Relaxed structures from a DFT study of these cases:
- H2 adsorbed on amorphous Si3N4 with 4.3 NH2 and 4.3 NH per nm², carrying the product of N-H* + MoOF4 → N-MoOF3* + HF
- the reaction MoOF3* + H2 → MoHOF2* + HF on amorphous Si3N4 with 4.3 NH2 and 4.3 NH per nm², carrying the product of N-H* + MoOF4 → N-MoOF3* + HF
- the reaction MoOF3* + H2 → MoHF3(OH)* on amorphous Si3N4 with 4.3 NH2 and 4.3 NH per nm², carrying the product of N-H* + MoOF4 → N-MoOF3* + HF

They can include metastable forms and reference structures, such as a clean host or a free molecule. Learned potentials proposed many of the starting structures, and made any amorphous part.

A slab (F3H29MoN46OSi31), relaxed in r2SCAN+rVV10 with the first 39 atoms held:
111
Lattice="10.7284 0 0 0.5929 10.8538 0 0 0 27.5" pbc="T T F"
H 2.188 4.547 6
H 5.754 2.33 6.18
H 10.494 4.26 6.169
H 3.997 7.335 6.398
H 6.981 8.052 6.418
H 3.483 2.948 6.589
H 6.258 10.457 6.727
H 5.228 4.858 6.786
Si 1.007 4.578 6.898
H 1.956 8.568 7.009
H 10.335 1.802 7.178
N 3.734 6.919 7.282
Si 5.192 1.868 7.478
N 3.711 2.662 7.536
N 8.811 6.255 7.483
H 2.967 10.382 7.474
N 5.474 0.144 7.553
H 8.732 0.884 7.606
H 11.187 8.916 7.608
N 0.959 6.191 7.706
Si 7.428 7.49 7.714
N 8.138 0.096 7.828
Si 4.791 5.75 7.882
Si 2.231 7.385 7.867
N 10.335 8.554 8.019
N 1.193 3.546 8.276
Si 10.277 6.88 8.401
N 3.258 10.443 8.433
Si 10.619 2.415 8.501
N 6.178 6.616 8.522
Si 6.696 0.455 8.708
N 6.376 2.136 8.84
Si 2.89 3.427 8.774
Si 9.291 9.658 8.783
Si 8.696 4.95 8.914
N 7.897 8.588 8.904
N 9.094 3.269 8.985
N 3.942 4.813 9.137
N 2.371 7.853 9.543
Si 2.262 0.793 9.615
N 0.541 1.143 9.572
Si 3.485 9.263 9.632
Si 7.495 3.028 9.843
N 9.803 5.963 9.787
N 7.275 4.742 9.894
N 3.104 2.246 9.97
N 4.978 8.629 10.003
Si 6.638 8.919 10.041
Si 6.424 6.202 10.218
N 7.103 10.531 10.344
N 9.645 10.519 10.318
Si 3.926 5.096 10.822
N 3.419 10.559 10.813
Si 10.524 0.264 10.906
Si 1.959 7.076 11.102
N 7.031 7.594 11.103
N 5.01 6.287 11.25
N 2.296 5.345 11.273
N 7.786 2.454 11.462
Si 10.025 5.751 11.45
Si 8.423 10.339 11.515
Si 3.678 2.437 11.587
N 4.643 3.79 11.587
Si 4.7 7.948 11.62
N 0.961 9.677 11.619
N 10.507 4.109 11.815
N 11.109 7.049 11.77
N 3.03 7.991 12.148
N 4.744 1.262 12.229
N 10.477 1.355 12.285
Si 9.418 2.764 12.29
Si 1.444 4.212 12.311
Si 4.373 10.708 12.271
Si 10.632 8.574 12.438
N 8.956 8.861 12.376
N 2.213 2.677 12.483
H 5.087 4.003 12.476
N 8.719 6.026 12.513
Si 6.446 1.775 12.563
Si 7.91 7.512 12.553
N 5.251 9.278 12.597
N 7.387 0.389 12.903
Si 2.138 9.367 12.853
Si 1.285 1.408 13.204
H 8.545 5.317 13.215
N 2.932 10.839 13.325
H 5.758 9.121 13.463
H 7.884 10.686 13.74
N 6.167 2.855 13.848
N 9.005 3.209 13.904
N 1.5 4.877 13.938
H 1.501 5.897 13.921
N 0.858 8.807 13.883
N 7.027 7.636 14.039
H 6.878 3.47 14.208
H 6.373 6.894 14.259
H 5.32 2.819 14.396
H 9.693 3.72 14.444
H 8.566 2.516 14.496
H 0.939 8.193 14.68
N 0.955 1.959 14.836
H 7.606 7.796 14.855
H 10.72 1.871 15.138
F 3.428 3.449 15.263
H 1.517 1.435 15.502
Mo 1.763 4.219 15.738
F 10.633 4.25 16.146
O 2.198 5.667 16.436
H 8.944 1.507 16.858
H 9.268 2.166 16.981
F 1.856 2.972 17.158

A slab (F3H27MoN46OSi31), relaxed in r2SCAN+rVV10 with the first 39 atoms held:
109
Lattice="10.7284 0 0 0.5929 10.8538 0 0 0 27.5" pbc="T T F"
H 2.188 4.547 6
H 5.754 2.33 6.18
H 10.494 4.26 6.169
H 3.997 7.335 6.398
H 6.981 8.052 6.418
H 3.483 2.948 6.589
H 6.258 10.457 6.727
H 5.228 4.858 6.786
Si 1.007 4.578 6.898
H 1.956 8.568 7.009
H 10.335 1.802 7.178
N 3.734 6.919 7.282
Si 5.192 1.868 7.478
N 3.711 2.662 7.536
N 8.811 6.255 7.483
H 2.967 10.382 7.474
N 5.474 0.144 7.553
H 8.732 0.884 7.606
H 11.187 8.916 7.608
N 0.959 6.191 7.706
Si 7.428 7.49 7.714
N 8.138 0.096 7.828
Si 4.791 5.75 7.882
Si 2.231 7.385 7.867
N 10.335 8.554 8.019
N 1.193 3.546 8.276
Si 10.277 6.88 8.401
N 3.258 10.443 8.433
Si 10.619 2.415 8.501
N 6.178 6.616 8.522
Si 6.696 0.455 8.708
N 6.376 2.136 8.84
Si 2.89 3.427 8.774
Si 9.291 9.658 8.783
Si 8.696 4.95 8.914
N 7.897 8.588 8.904
N 9.094 3.269 8.985
N 3.942 4.813 9.137
N 2.371 7.853 9.543
Si 2.262 0.793 9.615
N 0.541 1.143 9.564
Si 3.487 9.262 9.631
Si 7.494 3.032 9.842
N 9.807 5.953 9.789
N 7.274 4.743 9.891
N 3.085 2.258 9.989
N 4.98 8.627 10.002
Si 6.638 8.918 10.042
Si 6.427 6.206 10.216
N 7.1 10.532 10.342
N 9.641 10.527 10.315
Si 3.934 5.099 10.82
N 3.429 10.562 10.805
Si 10.523 0.268 10.897
Si 1.959 7.087 11.107
N 7.041 7.59 11.099
N 5.013 6.291 11.24
N 2.309 5.353 11.29
N 7.781 2.473 11.469
Si 10.026 5.763 11.456
Si 8.42 10.337 11.512
Si 3.673 2.443 11.604
N 4.647 3.792 11.592
Si 4.697 7.948 11.621
N 0.964 9.682 11.601
N 11.105 7.062 11.756
N 10.516 4.127 11.865
N 3.029 8.001 12.145
N 4.74 1.265 12.236
N 10.484 1.36 12.269
Si 9.41 2.756 12.299
Si 1.452 4.233 12.308
Si 4.372 10.706 12.266
Si 10.633 8.585 12.43
N 8.954 8.864 12.373
N 2.221 2.703 12.536
H 5.078 4.032 12.478
N 8.72 6.028 12.522
Si 6.441 1.776 12.558
Si 7.908 7.515 12.556
N 5.259 9.28 12.589
Si 2.132 9.374 12.848
N 7.378 0.39 12.895
Si 1.275 1.409 13.225
H 8.589 5.329 13.245
N 2.934 10.842 13.309
H 5.755 9.122 13.461
H 7.881 10.689 13.734
N 6.176 2.833 13.87
N 9.003 3.174 13.934
N 0.846 8.83 13.874
N 1.51 4.93 13.983
N 7.014 7.638 14.034
H 6.807 3.562 14.16
H 6.32 6.925 14.23
O 4.296 5.681 14.259
H 8.382 2.509 14.383
H 5.306 2.813 14.382
H 9.866 3.134 14.479
H 0.624 4.796 14.478
H 0.981 8.158 14.616
N 0.817 1.909 14.816
H 7.576 7.788 14.862
Mo 2.945 5.263 15.154
H 0.21 1.249 15.289
F 3.405 3.417 15.263
H 1.633 2.061 15.401
F 2.334 6.981 15.624
F 3.025 5.096 17.011

A slab (F2H28MoN46OSi31), relaxed in r2SCAN+rVV10 with the first 39 atoms held:
109
Lattice="10.7284 0 0 0.5929 10.8538 0 0 0 27.5" pbc="T T F"
H 2.188 4.547 6
H 5.754 2.33 6.18
H 10.494 4.26 6.169
H 3.997 7.335 6.398
H 6.981 8.052 6.418
H 3.483 2.948 6.589
H 6.258 10.457 6.727
H 5.228 4.858 6.786
Si 1.007 4.578 6.898
H 1.956 8.568 7.009
H 10.335 1.802 7.178
N 3.734 6.919 7.282
Si 5.192 1.868 7.478
N 3.711 2.662 7.536
N 8.811 6.255 7.483
H 2.967 10.382 7.474
N 5.474 0.144 7.553
H 8.732 0.884 7.606
H 11.187 8.916 7.608
N 0.959 6.191 7.706
Si 7.428 7.49 7.714
N 8.138 0.096 7.828
Si 4.791 5.75 7.882
Si 2.231 7.385 7.867
N 10.335 8.554 8.019
N 1.193 3.546 8.276
Si 10.277 6.88 8.401
N 3.258 10.443 8.433
Si 10.619 2.415 8.501
N 6.178 6.616 8.522
Si 6.696 0.455 8.708
N 6.376 2.136 8.84
Si 2.89 3.427 8.774
Si 9.291 9.658 8.783
Si 8.696 4.95 8.914
N 7.897 8.588 8.904
N 9.094 3.269 8.985
N 3.942 4.813 9.137
N 2.371 7.853 9.543
Si 2.261 0.793 9.615
N 0.54 1.144 9.573
Si 3.485 9.263 9.631
Si 7.495 3.028 9.843
N 9.803 5.962 9.788
N 7.275 4.742 9.894
N 3.102 2.247 9.971
N 4.978 8.628 10.003
Si 6.638 8.918 10.041
Si 6.425 6.202 10.218
N 7.103 10.53 10.344
N 9.645 10.52 10.319
Si 3.926 5.097 10.822
N 3.419 10.559 10.812
Si 10.523 0.265 10.907
Si 1.957 7.077 11.101
N 7.035 7.592 11.101
N 5.01 6.287 11.25
N 2.293 5.345 11.266
N 7.785 2.458 11.464
Si 10.023 5.752 11.451
Si 8.421 10.34 11.515
Si 3.674 2.438 11.59
N 4.64 3.791 11.589
Si 4.698 7.947 11.62
N 0.96 9.677 11.62
N 10.506 4.112 11.824
N 11.106 7.05 11.77
N 3.029 7.99 12.148
N 4.743 1.263 12.229
N 10.476 1.355 12.288
Si 9.416 2.763 12.29
Si 1.444 4.215 12.31
Si 4.373 10.708 12.269
Si 10.631 8.575 12.44
N 8.954 8.863 12.38
N 2.21 2.678 12.487
H 5.083 4.005 12.478
N 8.714 6.025 12.513
Si 6.443 1.777 12.564
Si 7.909 7.513 12.554
N 5.254 9.279 12.594
N 7.386 0.392 12.903
Si 2.137 9.366 12.854
Si 1.286 1.406 13.208
H 8.558 5.322 13.226
N 2.934 10.837 13.323
H 5.744 9.114 13.467
H 7.879 10.687 13.738
N 6.165 2.853 13.852
N 9.007 3.214 13.91
N 1.54 4.908 13.927
H 1.439 5.923 13.901
N 0.858 8.806 13.884
N 7.028 7.639 14.041
H 6.87 3.475 14.209
H 6.406 6.88 14.294
H 5.319 2.806 14.404
H 9.747 3.674 14.43
H 8.567 2.516 14.496
H 0.94 8.194 14.682
N 0.954 1.944 14.841
H 7.592 7.873 14.848
H 10.734 1.804 15.163
F 3.399 3.221 15.303
H 1.561 1.464 15.5
Mo 1.816 4.226 15.711
H 10.837 4.206 15.888
O 2.06 5.696 16.465
F 1.674 3.069 17.212

A slab (F3H29MoN46OSi31), relaxed in r2SCAN+rVV10 with the first 39 atoms held:
111
Lattice="10.7284 0 0 0.5929 10.8538 0 0 0 27.5" pbc="T T F"
H 2.188 4.547 6
H 5.754 2.33 6.18
H 10.494 4.26 6.169
H 3.997 7.335 6.398
H 6.981 8.052 6.418
H 3.483 2.948 6.589
H 6.258 10.457 6.727
H 5.228 4.858 6.786
Si 1.007 4.578 6.898
H 1.956 8.568 7.009
H 10.335 1.802 7.178
N 3.734 6.919 7.282
Si 5.192 1.868 7.478
N 3.711 2.662 7.536
N 8.811 6.255 7.483
H 2.967 10.382 7.474
N 5.474 0.144 7.553
H 8.732 0.884 7.606
H 11.187 8.916 7.608
N 0.959 6.191 7.706
Si 7.428 7.49 7.714
N 8.138 0.096 7.828
Si 4.791 5.75 7.882
Si 2.231 7.385 7.867
N 10.335 8.554 8.019
N 1.193 3.546 8.276
Si 10.277 6.88 8.401
N 3.258 10.443 8.433
Si 10.619 2.415 8.501
N 6.178 6.616 8.522
Si 6.696 0.455 8.708
N 6.376 2.136 8.84
Si 2.89 3.427 8.774
Si 9.291 9.658 8.783
Si 8.696 4.95 8.914
N 7.897 8.588 8.904
N 9.094 3.269 8.985
N 3.942 4.813 9.137
N 2.371 7.853 9.543
Si 2.261 0.792 9.615
N 0.54 1.143 9.573
Si 3.485 9.263 9.631
Si 7.496 3.028 9.843
N 9.803 5.963 9.788
N 7.275 4.742 9.894
N 3.103 2.246 9.97
N 4.978 8.629 10.001
Si 6.638 8.919 10.04
Si 6.425 6.202 10.218
N 7.103 10.53 10.345
N 9.645 10.518 10.319
Si 3.926 5.097 10.822
N 3.418 10.558 10.813
Si 10.523 0.264 10.906
Si 1.959 7.077 11.102
N 7.031 7.594 11.102
N 5.01 6.287 11.25
N 2.296 5.345 11.273
N 7.787 2.456 11.463
Si 10.024 5.752 11.451
Si 8.422 10.337 11.516
Si 3.678 2.437 11.587
N 4.643 3.79 11.586
Si 4.701 7.948 11.619
N 0.96 9.677 11.621
N 10.507 4.11 11.817
N 11.108 7.048 11.772
N 3.031 7.991 12.147
N 4.744 1.263 12.229
N 10.477 1.355 12.286
Si 9.418 2.764 12.291
Si 1.444 4.213 12.311
Si 4.374 10.708 12.269
Si 10.632 8.573 12.443
N 8.956 8.86 12.38
N 2.213 2.677 12.483
H 5.085 4.004 12.476
N 8.716 6.025 12.512
Si 6.447 1.775 12.563
Si 7.907 7.511 12.554
N 5.252 9.279 12.595
N 7.386 0.389 12.903
Si 2.139 9.367 12.852
Si 1.286 1.408 13.203
H 8.551 5.321 13.222
N 2.933 10.84 13.324
H 5.757 9.12 13.462
H 7.886 10.687 13.741
N 6.17 2.854 13.848
N 9.007 3.209 13.907
N 1.498 4.876 13.939
H 1.494 5.897 13.924
N 0.863 8.806 13.885
N 7.014 7.632 14.034
H 6.873 3.483 14.196
H 6.355 6.891 14.244
H 5.32 2.825 14.393
H 9.698 3.714 14.449
H 8.553 2.523 14.496
H 0.95 8.181 14.672
N 0.962 1.957 14.837
H 7.588 7.781 14.853
H 10.725 1.882 15.136
F 3.447 3.464 15.246
H 1.517 1.427 15.504
Mo 1.779 4.215 15.735
H 9.809 6.598 15.868
H 9.793 7.343 15.862
F 10.65 4.231 16.153
O 2.197 5.667 16.435
F 1.905 2.966 17.149

A slab (F3H29MoN46OSi31), relaxed in r2SCAN+rVV10 with the first 39 atoms held:
111
Lattice="10.7284 0 0 0.5929 10.8538 0 0 0 27.5" pbc="T T F"
H 2.188 4.547 6
H 5.754 2.33 6.18
H 10.494 4.26 6.169
H 3.997 7.335 6.398
H 6.981 8.052 6.418
H 3.483 2.948 6.589
H 6.258 10.457 6.727
H 5.228 4.858 6.786
Si 1.007 4.578 6.898
H 1.956 8.568 7.009
H 10.335 1.802 7.178
N 3.734 6.919 7.282
Si 5.192 1.868 7.478
N 3.711 2.662 7.536
N 8.811 6.255 7.483
H 2.967 10.382 7.474
N 5.474 0.144 7.553
H 8.732 0.884 7.606
H 11.187 8.916 7.608
N 0.959 6.191 7.706
Si 7.428 7.49 7.714
N 8.138 0.096 7.828
Si 4.791 5.75 7.882
Si 2.231 7.385 7.867
N 10.335 8.554 8.019
N 1.193 3.546 8.276
Si 10.277 6.88 8.401
N 3.258 10.443 8.433
Si 10.619 2.415 8.501
N 6.178 6.616 8.522
Si 6.696 0.455 8.708
N 6.376 2.136 8.84
Si 2.89 3.427 8.774
Si 9.291 9.658 8.783
Si 8.696 4.95 8.914
N 7.897 8.588 8.904
N 9.094 3.269 8.985
N 3.942 4.813 9.137
N 2.371 7.853 9.543
Si 2.261 0.793 9.615
N 0.54 1.143 9.572
Si 3.485 9.263 9.631
Si 7.496 3.028 9.843
N 9.803 5.963 9.788
N 7.275 4.742 9.894
N 3.103 2.246 9.97
N 4.978 8.629 10.002
Si 6.638 8.919 10.04
Si 6.425 6.202 10.218
N 7.103 10.53 10.345
N 9.645 10.519 10.319
Si 3.926 5.097 10.822
N 3.418 10.559 10.813
Si 10.524 0.264 10.906
Si 1.959 7.077 11.102
N 7.032 7.594 11.102
N 5.01 6.287 11.25
N 2.296 5.345 11.273
N 7.787 2.456 11.462
Si 10.024 5.752 11.451
Si 8.422 10.338 11.516
Si 3.678 2.438 11.587
N 4.643 3.791 11.587
Si 4.7 7.948 11.619
N 0.96 9.677 11.621
N 10.507 4.11 11.818
N 11.108 7.049 11.771
N 3.03 7.991 12.147
N 4.744 1.263 12.229
N 10.477 1.355 12.285
Si 9.418 2.764 12.291
Si 1.444 4.213 12.312
Si 4.374 10.708 12.269
Si 10.632 8.573 12.442
N 8.955 8.86 12.38
N 2.213 2.677 12.484
H 5.086 4.004 12.476
N 8.716 6.025 12.512
Si 6.446 1.776 12.562
Si 7.907 7.512 12.554
N 5.252 9.279 12.595
N 7.386 0.39 12.903
Si 2.139 9.367 12.853
Si 1.286 1.407 13.204
H 8.553 5.323 13.223
N 2.933 10.84 13.325
H 5.756 9.12 13.462
H 7.882 10.687 13.74
N 6.169 2.855 13.847
N 9.007 3.207 13.907
N 1.498 4.875 13.941
H 1.485 5.895 13.928
N 0.862 8.807 13.885
N 7.015 7.631 14.034
H 6.874 3.482 14.198
H 6.354 6.891 14.241
H 5.32 2.823 14.393
H 9.696 3.714 14.45
H 8.554 2.519 14.495
H 0.947 8.185 14.675
N 0.96 1.955 14.837
H 7.589 7.776 14.855
H 10.723 1.878 15.136
F 3.444 3.456 15.249
H 1.516 1.426 15.504
Mo 1.776 4.212 15.737
H 9.808 7.354 15.891
H 9.876 6.621 16.005
F 10.647 4.233 16.152
O 2.197 5.663 16.437
F 1.894 2.963 17.151
